Relaxed structures from a DFT study of Nb on W's site in free-standing monolayer 2H-WSe2

They can include metastable forms and reference structures, such as a clean host or a free molecule. Learned potentials proposed many of the starting structures, and made any amorphous part.

A slab (NbSe72W35, charge -1), relaxed in r2SCAN+rVV10:
108
Lattice="19.7951 0 0 -9.8975 17.143 0 0 0 19" pbc="T T F"
Se 0.002 1.942 7.816
Se 3.298 1.902 7.844
Se 6.599 1.903 7.839
Se 9.897 1.904 7.836
Se 13.196 1.904 7.834
Se 16.5 1.904 7.839
Se -1.652 4.772 7.835
Se 1.652 4.771 7.838
Se 4.947 4.761 7.84
Se 8.246 4.762 7.838
Se 11.546 4.762 7.836
Se 14.846 4.763 7.835
Se -3.299 7.623 7.835
Se 0 7.622 7.836
Se 3.298 7.621 7.837
Se 6.596 7.618 7.838
Se 9.896 7.619 7.837
Se 13.196 7.62 7.836
Se -4.946 10.474 7.834
Se -1.648 10.476 7.835
Se 1.648 10.475 7.835
Se 4.944 10.473 7.834
Se 8.246 10.476 7.837
Se 11.547 10.476 7.837
Se -6.589 13.325 7.836
Se -3.295 13.33 7.836
Se 0 13.33 7.834
Se 3.296 13.33 7.833
Se 6.591 13.326 7.834
Se 9.899 13.336 7.839
Se -8.21 16.17 7.817
Se -4.936 16.186 7.836
Se -1.646 16.187 7.835
Se 1.646 16.188 7.832
Se 4.939 16.188 7.831
Se 8.219 16.172 7.814
Nb 0.003 0 9.5
W -1.65 2.872 9.499
W 1.652 2.871 9.503
W 4.95 2.856 9.504
W 8.249 2.857 9.502
W 11.547 2.857 9.499
W 14.846 2.857 9.498
W -3.302 5.722 9.5
W -0.001 5.721 9.502
W 3.3 5.721 9.503
W 6.597 5.714 9.503
W 9.897 5.715 9.501
W 13.196 5.715 9.499
W -4.948 8.573 9.5
W -1.65 8.573 9.501
W 1.648 8.573 9.502
W 4.945 8.572 9.502
W 8.247 8.571 9.501
W 11.546 8.571 9.501
W -6.592 11.422 9.501
W -3.296 11.426 9.5
W 0 11.428 9.5
W 3.296 11.427 9.5
W 6.59 11.423 9.499
W 9.896 11.429 9.5
W -8.234 14.275 9.501
W -4.94 14.281 9.502
W -1.645 14.283 9.5
W 1.647 14.283 9.498
W 4.942 14.283 9.497
W 8.237 14.275 9.498
W -6.58 17.134 9.503
W -3.289 17.138 9.502
W 0.001 17.141 9.499
W 3.292 17.139 9.497
W 6.584 17.136 9.497
Se -0.001 1.941 11.186
Se 3.297 1.901 11.163
Se 6.6 1.903 11.166
Se 9.899 1.903 11.164
Se 13.197 1.903 11.161
Se 16.498 1.902 11.157
Se -1.654 4.771 11.165
Se 1.651 4.771 11.168
Se 4.948 4.762 11.167
Se 8.248 4.762 11.166
Se 11.547 4.761 11.164
Se 14.846 4.761 11.163
Se -3.3 7.622 11.166
Se -0.001 7.622 11.167
Se 3.298 7.622 11.168
Se 6.597 7.62 11.166
Se 9.897 7.62 11.165
Se 13.196 7.619 11.164
Se -4.946 10.474 11.167
Se -1.648 10.476 11.166
Se 1.649 10.476 11.166
Se 4.944 10.475 11.166
Se 8.245 10.477 11.163
Se 11.547 10.477 11.164
Se -6.59 13.325 11.166
Se -3.294 13.33 11.166
Se 0.002 13.331 11.165
Se 3.297 13.332 11.163
Se 6.591 13.327 11.163
Se 9.897 13.336 11.161
Se -8.213 16.17 11.186
Se -4.935 16.185 11.168
Se -1.643 16.187 11.166
Se 1.648 16.188 11.164
Se 4.94 16.188 11.162
Se 8.217 16.172 11.182

A slab (NbSe72W35, charge -1), relaxed in HSE06:
108
Lattice="19.7233 0 0 -9.8616 17.0809 0 0 0 19" pbc="T T F"
Se 0.002 1.934 7.821
Se 3.287 1.896 7.847
Se 6.575 1.897 7.842
Se 9.861 1.898 7.839
Se 13.149 1.898 7.837
Se 16.44 1.897 7.842
Se 4.93 4.744 7.843
Se 8.217 4.745 7.841
Se 11.505 4.746 7.839
Se 14.793 4.746 7.838
Se -1.645 4.755 7.838
Se 1.647 4.753 7.841
Se -3.287 7.596 7.837
Se 0.001 7.594 7.839
Se 3.287 7.593 7.84
Se 6.573 7.591 7.842
Se 9.861 7.592 7.84
Se 13.149 7.593 7.839
Se -4.928 10.437 7.838
Se -1.642 10.438 7.837
Se 1.643 10.437 7.838
Se 4.928 10.436 7.837
Se 8.217 10.438 7.84
Se 11.506 10.439 7.841
Se -6.566 13.278 7.84
Se -3.283 13.283 7.838
Se 0.001 13.283 7.836
Se 3.285 13.282 7.836
Se 6.569 13.278 7.837
Se 9.863 13.288 7.844
Se -8.184 16.114 7.822
Se -4.92 16.129 7.84
Se -1.64 16.129 7.837
Se 1.641 16.13 7.835
Se 4.922 16.129 7.835
Se 8.19 16.114 7.819
Nb 0.002 0 9.5
W 4.932 2.847 9.503
W 8.219 2.847 9.501
W 11.505 2.847 9.498
W 14.792 2.848 9.497
W -1.646 2.862 9.499
W 1.647 2.861 9.503
W -3.289 5.702 9.499
W 0 5.701 9.501
W 3.288 5.701 9.503
W 6.574 5.694 9.502
W 9.861 5.694 9.5
W 13.149 5.694 9.498
W -4.929 8.542 9.499
W -1.643 8.543 9.499
W 1.643 8.543 9.5
W 4.928 8.541 9.501
W 8.217 8.54 9.501
W 11.505 8.54 9.5
W -6.568 11.382 9.5
W -3.284 11.385 9.499
W 0.001 11.387 9.498
W 3.285 11.386 9.498
W 6.568 11.382 9.499
W 9.861 11.387 9.5
W -8.205 14.223 9.501
W -4.923 14.229 9.501
W -1.64 14.231 9.499
W 1.642 14.232 9.497
W 4.924 14.231 9.497
W 8.207 14.224 9.499
W -6.557 17.075 9.503
W -3.278 17.077 9.501
W 0.001 17.079 9.498
W 3.28 17.078 9.496
W 6.56 17.076 9.497
Se -0.001 1.933 11.181
Se 3.286 1.896 11.159
Se 6.577 1.896 11.162
Se 9.864 1.897 11.159
Se 13.149 1.897 11.156
Se 16.438 1.896 11.153
Se 4.93 4.745 11.163
Se 8.219 4.744 11.161
Se 11.506 4.744 11.159
Se 14.793 4.745 11.158
Se -1.647 4.754 11.161
Se 1.645 4.754 11.163
Se -3.287 7.595 11.161
Se 0 7.595 11.162
Se 3.286 7.595 11.163
Se 6.574 7.592 11.161
Se 9.862 7.592 11.161
Se 13.149 7.592 11.159
Se -4.927 10.436 11.161
Se -1.641 10.439 11.16
Se 1.643 10.439 11.16
Se 4.927 10.438 11.161
Se 8.216 10.439 11.16
Se 11.506 10.438 11.16
Se -6.566 13.277 11.162
Se -3.282 13.282 11.161
Se 0.002 13.283 11.159
Se 3.285 13.284 11.158
Se 6.567 13.279 11.159
Se 9.861 13.288 11.156
Se -8.186 16.113 11.181
Se -4.919 16.128 11.163
Se -1.638 16.129 11.161
Se 1.642 16.129 11.158
Se 4.922 16.13 11.157
Se 8.187 16.114 11.178

A slab (NbSe72W35, charge -2, net moment 1 μB), relaxed in r2SCAN+rVV10:
108
Lattice="19.7951 0 0 -9.8975 17.143 0 0 0 19" pbc="T T F"
Se 0 1.942 7.818
Se 3.296 1.903 7.842
Se 6.596 1.904 7.841
Se 9.897 1.904 7.839
Se 13.197 1.904 7.839
Se 16.499 1.903 7.84
Se -1.652 4.772 7.837
Se 1.651 4.771 7.838
Se 4.947 4.761 7.84
Se 8.247 4.762 7.84
Se 11.547 4.762 7.839
Se 14.847 4.762 7.839
Se -3.3 7.623 7.837
Se 0 7.622 7.838
Se 3.299 7.622 7.838
Se 6.597 7.619 7.839
Se 9.897 7.619 7.839
Se 13.197 7.62 7.839
Se -4.946 10.474 7.837
Se -1.649 10.477 7.838
Se 1.648 10.476 7.838
Se 4.946 10.473 7.837
Se 8.248 10.477 7.839
Se 11.547 10.478 7.84
Se -6.591 13.327 7.838
Se -3.296 13.331 7.838
Se 0 13.332 7.838
Se 3.296 13.331 7.837
Se 6.591 13.326 7.836
Se 9.898 13.336 7.841
Se -8.215 16.172 7.818
Se -4.939 16.187 7.838
Se -1.647 16.189 7.837
Se 1.645 16.189 7.836
Se 4.939 16.187 7.835
Se 8.216 16.172 7.817
Nb 0 0 9.5
W -1.653 2.872 9.5
W 1.653 2.872 9.501
W 4.945 2.856 9.501
W 8.248 2.856 9.501
W 11.546 2.857 9.5
W 14.849 2.855 9.499
W -3.298 5.722 9.5
W -0.001 5.721 9.501
W 3.299 5.721 9.501
W 6.597 5.714 9.501
W 9.898 5.714 9.5
W 13.196 5.715 9.5
W -4.948 8.573 9.5
W -1.65 8.573 9.5
W 1.649 8.574 9.5
W 4.947 8.572 9.5
W 8.247 8.571 9.5
W 11.548 8.571 9.5
W -6.591 11.425 9.5
W -3.298 11.427 9.5
W 0 11.428 9.5
W 3.297 11.427 9.5
W 6.592 11.425 9.5
W 9.897 11.432 9.5
W -8.237 14.275 9.5
W -4.942 14.282 9.501
W -1.648 14.285 9.5
W 1.648 14.285 9.499
W 4.942 14.282 9.499
W 8.237 14.275 9.499
W -6.584 17.138 9.501
W -3.293 17.138 9.501
W -0.001 17.141 9.5
W 3.293 17.138 9.499
W 6.583 17.138 9.499
Se -0.001 1.942 11.182
Se 3.296 1.903 11.16
Se 6.597 1.904 11.161
Se 9.898 1.904 11.161
Se 13.198 1.903 11.159
Se 16.498 1.902 11.158
Se -1.652 4.771 11.163
Se 1.651 4.771 11.164
Se 4.947 4.761 11.162
Se 8.248 4.762 11.162
Se 11.547 4.761 11.161
Se 14.847 4.761 11.16
Se -3.3 7.622 11.163
Se 0 7.622 11.163
Se 3.299 7.623 11.164
Se 6.598 7.619 11.162
Se 9.897 7.619 11.162
Se 13.197 7.619 11.161
Se -4.946 10.474 11.164
Se -1.648 10.477 11.162
Se 1.648 10.477 11.162
Se 4.946 10.474 11.163
Se 8.247 10.478 11.161
Se 11.547 10.478 11.161
Se -6.591 13.327 11.163
Se -3.296 13.331 11.163
Se 0 13.332 11.162
Se 3.296 13.332 11.162
Se 6.59 13.327 11.162
Se 9.897 13.336 11.159
Se -8.216 16.171 11.183
Se -4.939 16.187 11.164
Se -1.646 16.189 11.164
Se 1.646 16.189 11.162
Se 4.939 16.187 11.162
Se 8.215 16.172 11.182

A slab (NbSe72W35, charge +1), relaxed in HSE06:
108
Lattice="19.7233 0 0 -9.8616 17.0809 0 0 0 19" pbc="T T F"
Se 0.005 1.935 7.829
Se 6.577 1.9 7.837
Se 9.866 1.896 7.836
Se 13.142 1.896 7.834
Se 16.432 1.903 7.837
Se 4.935 4.744 7.837
Se 8.217 4.743 7.839
Se 11.505 4.747 7.836
Se 14.793 4.744 7.841
Se -1.65 4.755 7.839
Se 1.648 4.772 7.82
Se -3.288 7.6 7.832
Se 0.002 7.595 7.839
Se 3.287 7.593 7.84
Se 6.576 7.594 7.836
Se 9.865 7.588 7.836
Se 13.147 7.589 7.837
Se -4.923 10.432 7.832
Se -1.644 10.437 7.837
Se 1.643 10.443 7.835
Se 4.929 10.435 7.836
Se 8.214 10.431 7.834
Se 11.506 10.437 7.841
Se -6.568 13.273 7.839
Se -3.283 13.283 7.839
Se 0.005 13.281 7.835
Se 3.28 13.28 7.832
Se 6.57 13.279 7.844
Se 9.865 13.277 7.837
Se -8.183 16.116 7.829
Se -4.904 16.12 7.82
Se -1.641 16.129 7.84
Se 1.641 16.131 7.836
Se 4.924 16.129 7.844
Se 8.18 16.109 7.805
Se 3.277 1.891 7.855
W 6.573 0.001 9.5
W 9.862 -0.001 9.5
W 13.14 0.001 9.5
W 16.436 0.006 9.5
W 4.932 2.846 9.5
W 8.224 2.841 9.5
W 14.784 2.839 9.5
W 1.64 2.908 9.5
W 11.505 2.851 9.5
W 18.069 2.857 9.5
W -3.288 5.712 9.5
W 0.006 5.693 9.5
W 3.288 5.69 9.5
W 6.573 5.7 9.5
W 9.86 5.692 9.5
W 13.148 5.693 9.5
W -4.931 8.539 9.5
W -1.645 8.541 9.5
W 4.931 8.54 9.5
W 8.222 8.536 9.5
W 11.505 8.539 9.5
W 1.644 8.551 9.5
W -6.558 11.375 9.5
W -3.287 11.384 9.5
W -0.001 11.385 9.5
W 3.288 11.386 9.5
W 6.572 11.377 9.5
W 9.851 11.382 9.5
W -4.927 14.238 9.5
W -1.633 14.227 9.5
W 1.644 14.233 9.5
W 4.913 14.223 9.5
W 8.225 14.229 9.5
W 11.51 14.218 9.5
W -6.522 17.045 9.5
Nb 9.83 17.061 9.5
Se 3.277 1.891 11.145
Se 0.005 1.935 11.17
Se 6.577 1.9 11.163
Se 9.866 1.896 11.164
Se 13.142 1.896 11.166
Se 16.432 1.902 11.163
Se 4.935 4.744 11.163
Se 8.217 4.743 11.161
Se 11.505 4.747 11.164
Se 14.793 4.744 11.159
Se -1.65 4.755 11.161
Se 1.648 4.772 11.18
Se -3.288 7.599 11.168
Se 0.002 7.595 11.161
Se 3.287 7.593 11.161
Se 6.576 7.594 11.164
Se 9.864 7.588 11.164
Se 13.147 7.589 11.163
Se -4.923 10.432 11.168
Se -1.644 10.437 11.164
Se 1.643 10.443 11.166
Se 4.93 10.435 11.165
Se 8.214 10.431 11.166
Se 11.506 10.437 11.159
Se -6.568 13.273 11.161
Se -3.283 13.283 11.161
Se 0.005 13.281 11.166
Se 3.28 13.28 11.169
Se 6.57 13.279 11.156
Se 9.865 13.277 11.163
Se -8.183 16.116 11.171
Se -4.904 16.12 11.18
Se -1.641 16.129 11.161
Se 1.641 16.131 11.165
Se 4.924 16.13 11.157
Se 8.18 16.109 11.195

A slab (NbSe72W35, charge +1), relaxed in rev-vdW-DF2:
108
Lattice="19.8263 0 0 -9.9132 17.1701 0 0 0 19" pbc="T T F"
Se 0.003 1.944 7.803
Se 3.295 1.902 7.831
Se 6.609 1.91 7.818
Se 9.915 1.906 7.817
Se 13.212 1.906 7.815
Se 16.521 1.911 7.819
Se -1.658 4.78 7.818
Se 1.655 4.79 7.806
Se 4.958 4.769 7.818
Se 8.258 4.768 7.818
Se 11.564 4.772 7.817
Se 14.871 4.769 7.82
Se -3.306 7.639 7.814
Se 0.001 7.634 7.819
Se 3.302 7.633 7.818
Se 6.608 7.634 7.817
Se 9.915 7.629 7.817
Se 13.215 7.63 7.817
Se -4.951 10.488 7.814
Se -1.653 10.492 7.816
Se 1.651 10.497 7.816
Se 4.954 10.49 7.816
Se 8.257 10.489 7.815
Se 11.565 10.494 7.82
Se -6.602 13.344 7.818
Se 3.297 13.35 7.813
Se 6.602 13.349 7.821
Se -3.301 13.354 7.819
Se 0.003 13.351 7.816
Se 9.916 13.352 7.819
Se -8.228 16.201 7.803
Se -4.937 16.208 7.806
Se -1.651 16.213 7.818
Se 1.648 16.215 7.816
Se 4.948 16.213 7.821
Se 8.226 16.196 7.792
W 6.61 0 9.5
W 13.209 0 9.5
W 16.517 0.001 9.5
W -1.659 2.875 9.5
W 1.647 2.906 9.5
W 4.955 2.861 9.5
W 8.265 2.858 9.5
W 11.565 2.865 9.5
W 14.863 2.855 9.5
W -3.306 5.739 9.5
W 0.003 5.725 9.5
W 3.305 5.724 9.5
W 6.607 5.729 9.5
W 9.91 5.722 9.5
W 13.218 5.723 9.5
W -1.653 8.586 9.5
W 1.652 8.594 9.5
W 4.954 8.585 9.5
W 8.263 8.583 9.5
W 11.566 8.585 9.5
W 14.868 8.584 9.5
W -6.596 11.437 9.5
W -3.303 11.446 9.5
W -0.003 11.445 9.5
W 3.304 11.446 9.5
W 6.604 11.439 9.5
W 9.904 11.444 9.5
W -8.253 14.296 9.5
W -4.954 14.31 9.5
W -1.645 14.303 9.5
W 1.651 14.308 9.5
W 4.94 14.299 9.5
W 8.26 14.304 9.5
W -6.573 17.144 9.5
W -0.002 17.168 9.5
Nb 9.899 17.161 9.5
Se 0.003 1.944 11.197
Se 3.295 1.902 11.169
Se 6.609 1.91 11.183
Se 9.915 1.906 11.184
Se 13.212 1.906 11.185
Se 16.521 1.911 11.181
Se -1.658 4.78 11.183
Se 1.655 4.79 11.195
Se 4.958 4.769 11.183
Se 8.258 4.768 11.182
Se 11.564 4.772 11.183
Se 14.871 4.769 11.18
Se -3.306 7.639 11.187
Se 0.001 7.634 11.182
Se 3.302 7.633 11.182
Se 6.608 7.634 11.184
Se 9.915 7.629 11.183
Se 13.215 7.63 11.184
Se -4.951 10.488 11.187
Se -1.653 10.492 11.184
Se 1.651 10.497 11.185
Se 4.954 10.49 11.185
Se 8.257 10.489 11.185
Se 11.565 10.494 11.18
Se -6.603 13.344 11.183
Se 3.297 13.35 11.188
Se 6.602 13.349 11.179
Se -3.302 13.354 11.182
Se 0.003 13.351 11.185
Se 9.916 13.352 11.181
Se -8.228 16.201 11.197
Se -4.937 16.208 11.195
Se -1.651 16.213 11.182
Se 1.648 16.215 11.185
Se 4.949 16.213 11.179
Se 8.226 16.196 11.208

A slab (NbSe72W35, net moment 1 μB), relaxed in rev-vdW-DF2:
108
Lattice="19.8263 0 0 -9.9132 17.1701 0 0 0 19" pbc="T T F"
Se -0.002 1.942 7.802
Se 3.302 1.908 7.822
Se 6.612 1.907 7.816
Se 9.912 1.906 7.818
Se 13.217 1.908 7.818
Se 16.529 1.905 7.829
Se -1.655 4.786 7.81
Se 1.656 4.781 7.816
Se 4.956 4.769 7.82
Se 8.261 4.771 7.818
Se 11.567 4.769 7.819
Se 14.869 4.769 7.819
Se -3.303 7.635 7.818
Se 0 7.634 7.819
Se 3.305 7.637 7.815
Se 6.61 7.631 7.818
Se 9.913 7.63 7.818
Se 13.218 7.633 7.818
Se -4.953 10.491 7.817
Se -1.651 10.495 7.817
Se 1.652 10.494 7.817
Se 4.952 10.49 7.815
Se 8.26 10.494 7.82
Se 11.568 10.491 7.818
Se -6.603 13.348 7.822
Se 6.603 13.347 7.82
Se -3.299 13.351 7.816
Se -0.001 13.352 7.817
Se 3.3 13.353 7.818
Se 9.913 13.354 7.82
Se -8.228 16.198 7.796
Se -4.947 16.213 7.819
Se -1.649 16.215 7.817
Se 1.65 16.214 7.819
Se 4.941 16.21 7.811
Se 8.228 16.199 7.801
W 6.616 -0.001 9.5
W 13.214 0 9.5
W -1.65 2.895 9.499
W 1.656 2.88 9.499
W 4.961 2.857 9.499
W 8.261 2.863 9.499
W 11.563 2.859 9.5
W 14.868 2.86 9.5
W -3.305 5.728 9.5
W -0.002 5.726 9.499
W 3.305 5.736 9.499
W 6.608 5.725 9.499
W 9.914 5.722 9.499
W 13.219 5.727 9.5
W -4.955 8.585 9.5
W -1.652 8.591 9.5
W 1.653 8.588 9.499
W 4.956 8.585 9.499
W 8.262 8.585 9.5
W 11.564 8.584 9.5
W -6.603 11.44 9.5
W -3.303 11.446 9.5
W 0.001 11.446 9.5
W 3.303 11.446 9.5
W 6.598 11.439 9.5
W 9.918 11.445 9.5
W -8.257 14.303 9.5
W -4.944 14.302 9.5
W -1.65 14.307 9.5
W 1.647 14.305 9.5
W 4.95 14.308 9.5
W 8.255 14.298 9.5
Nb -9.908 17.164 9.5
W -6.599 17.165 9.5
W 0.001 17.168 9.5
W 6.583 17.152 9.5
Se -0.002 1.943 11.196
Se 3.302 1.909 11.177
Se 6.612 1.907 11.182
Se 9.912 1.907 11.181
Se 13.217 1.909 11.182
Se 16.529 1.905 11.171
Se -1.655 4.786 11.189
Se 1.657 4.781 11.182
Se 4.956 4.769 11.178
Se 8.261 4.771 11.181
Se 11.567 4.769 11.18
Se 14.869 4.769 11.18
Se -3.303 7.634 11.182
Se 0 7.634 11.18
Se 3.305 7.637 11.184
Se 6.61 7.631 11.181
Se 9.912 7.63 11.181
Se 13.217 7.633 11.182
Se -4.953 10.49 11.183
Se -1.651 10.495 11.183
Se 1.652 10.493 11.182
Se 4.952 10.489 11.184
Se 8.26 10.494 11.179
Se 11.568 10.491 11.182
Se -6.603 13.349 11.179
Se 6.603 13.347 11.18
Se -3.298 13.351 11.185
Se -0.001 13.352 11.183
Se 3.3 13.353 11.182
Se 9.912 13.354 11.18
Se -8.228 16.198 11.204
Se -4.947 16.213 11.181
Se -1.649 16.215 11.182
Se 1.65 16.214 11.181
Se 4.941 16.21 11.188
Se 8.228 16.2 11.199

A slab (NbSe162W80, net moment 1 μB), relaxed in r2SCAN+rVV10:
243
Lattice="29.6926 0 0 -14.8463 25.7145 0 0 0 19" pbc="T T F"
Se -0.002 1.944 7.821
Se 3.3 1.906 7.836
Se 6.603 1.904 7.831
Se 9.899 1.904 7.833
Se 13.197 1.905 7.831
Se 16.496 1.904 7.831
Se 19.792 1.904 7.83
Se 23.092 1.905 7.832
Se 26.399 1.901 7.847
Se -1.653 4.784 7.823
Se 1.655 4.775 7.833
Se 4.949 4.763 7.836
Se 8.249 4.763 7.831
Se 11.548 4.762 7.831
Se 14.846 4.762 7.831
Se 18.145 4.763 7.831
Se 21.444 4.762 7.834
Se 24.742 4.763 7.833
Se -3.301 7.626 7.834
Se 0.001 7.626 7.834
Se 3.301 7.628 7.828
Se 6.6 7.621 7.831
Se 9.898 7.619 7.831
Se 13.197 7.62 7.831
Se 16.496 7.619 7.831
Se 19.794 7.62 7.831
Se 23.093 7.622 7.83
Se -4.95 10.48 7.832
Se -1.65 10.482 7.83
Se 1.65 10.481 7.831
Se 4.949 10.479 7.831
Se 8.248 10.478 7.831
Se 11.548 10.476 7.831
Se 14.846 10.476 7.831
Se 18.145 10.477 7.832
Se 21.445 10.477 7.832
Se -6.598 13.335 7.832
Se -3.299 13.335 7.832
Se 0 13.336 7.831
Se 3.299 13.336 7.83
Se 6.598 13.334 7.831
Se 9.897 13.333 7.831
Se 13.197 13.334 7.833
Se 16.497 13.333 7.832
Se 19.795 13.333 7.832
Se -8.245 16.189 7.832
Se -4.948 16.19 7.832
Se -1.649 16.192 7.831
Se 1.649 16.191 7.831
Se 4.947 16.19 7.831
Se 8.246 16.189 7.832
Se 11.547 16.189 7.833
Se 14.846 16.189 7.833
Se 18.147 16.19 7.835
Se -9.892 19.043 7.833
Se -6.595 19.046 7.834
Se -3.297 19.047 7.832
Se 0 19.047 7.831
Se 3.297 19.047 7.832
Se 6.595 19.045 7.832
Se 9.891 19.041 7.83
Se 13.196 19.046 7.838
Se 16.499 19.044 7.833
Se -11.54 21.896 7.839
Se -8.241 21.901 7.831
Se -4.946 21.903 7.833
Se -1.649 21.904 7.832
Se 1.649 21.904 7.832
Se 4.944 21.902 7.83
Se 8.242 21.9 7.834
Se 11.539 21.894 7.835
Se 14.846 21.902 7.837
Se -13.159 24.74 7.807
Se 13.162 24.743 7.822
Se -9.886 24.76 7.837
Se -6.592 24.76 7.832
Se -3.296 24.761 7.831
Se -0.001 24.761 7.831
Se 3.296 24.761 7.831
Se 6.592 24.76 7.834
Se 9.877 24.754 7.824
W 3.308 -0.001 9.499
W 6.611 0 9.498
W 13.198 0 9.496
W 16.494 -0.001 9.496
W 19.789 0.001 9.497
W 23.089 -0.001 9.498
W -1.648 2.902 9.499
W 1.658 2.874 9.499
W 4.954 2.854 9.498
W 8.249 2.859 9.497
W 11.549 2.858 9.496
W 14.847 2.857 9.496
W 18.145 2.858 9.496
W 21.441 2.854 9.497
W 24.74 2.859 9.498
W -3.301 5.72 9.498
W -0.003 5.721 9.498
W 3.301 5.731 9.497
W 6.602 5.717 9.497
W 9.899 5.714 9.496
W 13.197 5.715 9.496
W 16.495 5.714 9.496
W 19.793 5.715 9.496
W 23.095 5.72 9.497
W -4.952 8.576 9.497
W -1.65 8.582 9.497
W 1.653 8.578 9.497
W 4.95 8.575 9.496
W 8.248 8.574 9.496
W 11.547 8.572 9.496
W 14.847 8.571 9.496
W 18.145 8.572 9.496
W 21.444 8.572 9.497
W -6.598 11.431 9.497
W -3.299 11.431 9.497
W 0 11.432 9.497
W 3.3 11.433 9.496
W 6.599 11.43 9.496
W 9.898 11.428 9.496
W 13.197 11.428 9.496
W 16.495 11.428 9.497
W 19.795 11.428 9.497
W -8.247 14.285 9.498
W -4.948 14.286 9.497
W -1.649 14.288 9.497
W 1.649 14.287 9.496
W 4.948 14.286 9.496
W 8.247 14.285 9.497
W 11.545 14.284 9.497
W 14.847 14.284 9.498
W 18.146 14.284 9.498
W -9.892 17.139 9.499
W -6.596 17.141 9.498
W -3.298 17.143 9.497
W 0 17.143 9.497
W 3.298 17.143 9.497
W 6.595 17.14 9.497
W 9.895 17.14 9.498
W 13.196 17.138 9.499
W 16.495 17.141 9.499
W -11.541 19.989 9.5
W -8.244 19.998 9.499
W -4.944 19.998 9.498
W -1.649 19.999 9.497
W 1.648 19.999 9.497
W 4.946 19.999 9.497
W 8.245 19.994 9.498
W 11.534 19.99 9.499
W 14.852 19.997 9.5
W -13.193 22.85 9.5
W -9.884 22.85 9.499
W 13.188 22.842 9.5
W -6.594 22.855 9.498
W -3.297 22.857 9.497
W 0 22.857 9.497
W 3.298 22.856 9.497
W 6.589 22.852 9.498
W 9.89 22.856 9.499
Nb -14.826 25.703 9.5
W -4.943 25.712 9.497
W 11.51 25.69 9.499
Se -0.002 1.945 11.177
Se 3.301 1.907 11.161
Se 6.604 1.905 11.164
Se 9.899 1.905 11.161
Se 13.197 1.905 11.161
Se 16.495 1.905 11.161
Se 19.791 1.905 11.163
Se 23.091 1.906 11.163
Se 26.399 1.902 11.15
Se -1.653 4.786 11.173
Se 1.655 4.776 11.163
Se 4.95 4.765 11.159
Se 8.25 4.764 11.162
Se 11.548 4.762 11.161
Se 14.846 4.762 11.161
Se 18.144 4.763 11.161
Se 21.444 4.763 11.159
Se 24.742 4.764 11.163
Se -3.301 7.627 11.16
Se 0.001 7.627 11.161
Se 3.302 7.629 11.165
Se 6.6 7.621 11.161
Se 9.898 7.619 11.16
Se 13.197 7.619 11.161
Se 16.496 7.619 11.161
Se 19.794 7.619 11.162
Se 23.093 7.622 11.163
Se -4.95 10.48 11.162
Se -1.649 10.482 11.164
Se 1.651 10.481 11.162
Se 4.949 10.479 11.161
Se 8.248 10.477 11.162
Se 11.547 10.476 11.161
Se 14.846 10.475 11.161
Se 18.145 10.476 11.162
Se 21.445 10.477 11.162
Se -6.598 13.334 11.163
Se -3.298 13.335 11.162
Se 0 13.336 11.162
Se 3.299 13.336 11.162
Se 6.598 13.333 11.161
Se 9.896 13.332 11.162
Se 13.196 13.332 11.162
Se 16.496 13.332 11.163
Se 19.795 13.332 11.163
Se -8.245 16.188 11.164
Se -4.947 16.19 11.163
Se -1.649 16.191 11.162
Se 1.649 16.191 11.162
Se 4.946 16.189 11.163
Se 8.245 16.188 11.162
Se 11.546 16.188 11.163
Se 14.846 16.188 11.164
Se 18.147 16.189 11.162
Se -9.892 19.042 11.165
Se -6.594 19.046 11.163
Se -3.296 19.046 11.163
Se 0 19.047 11.162
Se 3.297 19.047 11.162
Se 6.594 19.045 11.162
Se 9.89 19.04 11.167
Se 13.195 19.045 11.161
Se 16.499 19.043 11.166
Se -11.539 21.896 11.161
Se -8.24 21.901 11.167
Se -4.945 21.903 11.163
Se -1.648 21.904 11.162
Se 1.649 21.904 11.162
Se 4.943 21.902 11.164
Se 8.241 21.9 11.162
Se 11.538 21.893 11.164
Se 14.845 21.902 11.163
Se -13.158 24.74 11.193
Se 13.161 24.744 11.178
Se -9.885 24.76 11.161
Se -6.591 24.76 11.164
Se -3.295 24.761 11.163
Se -0.001 24.761 11.162
Se 3.296 24.761 11.162
Se 6.591 24.76 11.161
Se 9.875 24.754 11.173
